Relaxed structures from a DFT study of these cases:
- bulk polar (Pca21) Hf0.5Zr0.5O2; ordered alloy, stress-free
- bulk CsCl-type IrAl; stress-free
- a shorted capacitor of polar (Pca21) Hf0.5Zr0.5O2 (001) between IrAl(110) electrodes; 8 cation planes thick, ordered alloy, CsCl-type IrAl strained to fit the film, abrupt single-domain model

They can include metastable forms, forms that only their symmetry keeps from distorting, and reference structures, such as a clean host or a free molecule. Many lattices were held, and may come from another functional. Learned potentials proposed many of the starting structures, and made any amorphous part.

A periodic stack of film and electrode (30 Al, 24 Hf, 30 Ir, 95 O and 24 Zr atoms), relaxed in r2SCAN+rVV10 with its third lattice vector free:
203
Lattice="5.2453 0 0 0.0046 15.1053 0 -0.1325 7.3224 31.1796" pbc="T T T"
Zr 2.497 7.642 0.032
Hf 4.962 9.996 0.003
O 3.383 5.956 0.677
O 0.77 6.592 0.722
O 0.831 11.565 0.69
O 3.407 0.974 0.783
O 0.854 1.506 0.772
O 3.423 11.023 0.933
O 4.06 3.56 1.005
O 4.075 13.613 1.141
O 1.454 13.989 1.127
O 1.421 3.95 1.194
O 1.37 8.993 1.153
O 4.034 8.553 1.258
Hf 0.167 2.559 2.449
Hf 0.174 12.611 2.427
Zr 2.783 4.939 2.483
Hf 0.177 7.623 2.531
Zr 2.766 14.995 2.46
Zr 2.784 9.961 2.571
O 4.541 0.901 3.217
O 1.888 1.578 3.222
O 4.572 5.914 3.181
O 1.943 6.636 3.185
O 1.895 11.638 3.235
O 4.563 10.954 3.276
O 3.843 3.548 3.666
O 1.201 3.939 3.721
O 3.832 13.621 3.701
O 1.18 13.989 3.698
O 3.87 8.567 3.783
O 1.213 8.966 3.768
Zr 2.449 2.55 5.007
Hf 5.084 4.901 5.001
Zr 2.457 12.636 5.014
Hf 5.076 14.973 4.987
Zr 2.462 7.596 5.06
Hf 5.078 9.952 5.06
O 0.691 1.56 5.729
O 3.317 5.869 5.679
O 0.684 6.599 5.721
O 3.311 10.908 5.716
O 3.325 15.954 5.699
O 0.698 11.636 5.754
O 4.036 3.532 6.245
O 1.387 3.937 6.262
O 4.025 8.562 6.308
O 1.386 8.966 6.302
O 4.038 13.604 6.26
O 1.391 14.011 6.252
Hf 0.171 2.569 7.531
Zr 2.79 4.915 7.539
Hf 0.173 12.644 7.543
Zr 2.794 14.985 7.536
Hf 0.176 7.612 7.565
Zr 2.796 9.955 7.578
O 4.566 5.901 8.236
O 1.945 6.639 8.216
O 4.573 10.93 8.245
O 1.945 11.684 8.211
O 4.563 15.983 8.245
O 1.94 16.713 8.211
O 3.865 3.545 8.789
O 1.221 3.947 8.805
O 3.875 8.566 8.833
O 1.226 8.98 8.835
O 3.866 13.614 8.797
O 1.224 14.024 8.79
Zr 2.461 2.568 10.06
Hf 5.078 4.915 10.061
Zr 2.453 7.605 10.099
Hf 5.065 9.93 10.098
Zr 2.459 12.619 10.069
Hf 5.08 14.97 10.059
O 3.305 5.863 10.73
O 3.28 10.869 10.707
O 0.655 11.67 10.707
O 3.307 15.944 10.728
O 0.677 6.622 10.757
O 0.692 16.689 10.755
O 4.027 3.537 11.327
O 4.026 13.599 11.326
O 1.375 14.01 11.311
O 1.393 3.949 11.35
O 4.009 8.537 11.375
O 1.367 8.98 11.37
Zr 2.815 4.95 12.606
Hf 0.198 7.615 12.622
Zr 2.813 9.929 12.636
Hf 0.172 12.59 12.572
Zr 2.781 14.971 12.565
Hf 0.193 17.709 12.561
O 4.637 10.807 13.133
O 1.996 11.716 13.122
O 4.639 5.842 13.222
O 1.992 6.689 13.219
O 4.588 15.976 13.211
O 1.929 16.718 13.28
O 3.865 13.581 13.837
O 1.244 14.017 13.813
O 3.903 3.519 13.874
O 1.242 3.948 13.917
O 3.929 8.503 13.943
O 1.266 8.992 13.927
Hf 5.046 14.961 14.976
Hf 5.073 4.956 15.122
Hf 5.047 9.914 15.126
Zr 2.38 12.585 15.085
Zr 2.477 17.708 15.089
Zr 2.448 7.622 15.186
O 3.187 10.753 15.439
O 0.471 11.8 15.379
O 3.236 5.797 15.576
O 3.302 15.913 15.591
O 0.617 6.726 15.666
O 0.771 16.59 15.945
O 3.961 13.651 16.345
O 1.22 14.148 16.334
O 4.023 18.622 16.424
O 1.34 3.895 16.523
O 1.291 9.058 16.513
O 3.883 8.562 16.604
O 2.108 12.113 17.331
Hf 0.137 12.682 17.432
Zr 2.718 10.217 17.548
Zr 2.752 14.921 17.463
Zr 2.864 4.886 17.628
Hf 0.162 17.562 17.554
Hf 0.185 7.632 17.659
O 4.746 10.837 17.801
O 4.615 5.832 17.96
O 1.896 6.571 18.045
O 3.722 16.536 18.03
Al 5.039 11 19.749
Al 1.784 6.325 19.934
Ir 4.424 13.653 19.883
Al 3.636 16.375 19.895
Ir 1.021 16.271 19.962
Ir 4.372 6.239 20.134
Al 1.809 13.71 20.1
Ir 2.67 18.889 20.087
Ir 0.85 8.728 20.151
Al 3.475 8.682 20.164
Ir 2.509 11.113 20.198
Al 0.064 18.825 20.173
Al 0.052 14.989 22.01
Al 3.552 12.504 22.069
Ir 2.702 14.998 22.137
Al 1.801 17.48 22.078
Al 0.039 7.439 22.157
Ir 2.661 7.426 22.23
Al 1.751 9.962 22.207
Ir 4.403 9.982 22.23
Ir 0.879 12.508 22.165
Ir 4.42 17.488 22.168
Ir 0.922 20.035 22.211
Al 3.545 20.033 22.152
Ir 4.419 6.18 24.249
Al 0.029 11.262 24.244
Ir 2.649 11.252 24.236
Al 1.782 13.748 24.204
Ir 4.404 13.755 24.229
Ir 0.922 16.24 24.22
Al 3.549 16.241 24.239
Ir 2.665 18.739 24.231
Al 1.793 6.162 24.276
Ir 0.921 8.704 24.269
Al 3.535 8.713 24.261
Al 0.056 18.753 24.254
Al 0.073 7.448 26.293
Ir 2.702 7.418 26.317
Al 1.781 9.99 26.33
Ir 4.396 9.999 26.312
Ir 0.915 12.485 26.313
Ir 2.667 14.999 26.301
Ir 4.414 17.499 26.325
Ir 0.916 20.02 26.318
Al 3.533 19.993 26.281
Al 3.526 12.507 26.366
Al 0.031 14.968 26.384
Al 1.782 17.471 26.384
Ir 4.483 21.256 28.191
Ir 1.009 8.625 28.271
Ir 2.633 18.883 28.301
Al 3.488 8.75 28.395
Ir 2.665 11.138 28.407
Al -0.046 11.227 28.403
Al 1.761 13.754 28.397
Al 3.624 16.13 28.429
Ir 0.873 16.185 28.438
Ir 4.351 13.625 28.473
Al 0.154 18.699 28.495
Al 1.894 21.393 28.615
O 4.623 8.778 29.743
O 4.164 18.812 29.815
O 0.624 20.961 29.845
O 0.997 11.209 29.893
O 3.216 21.564 29.905
O 3.221 16.43 30.108
Zr 2.313 9.888 31.136
Hf 4.969 12.371 31.132
Zr 2.419 19.887 31.091
Hf 4.931 22.357 31.132
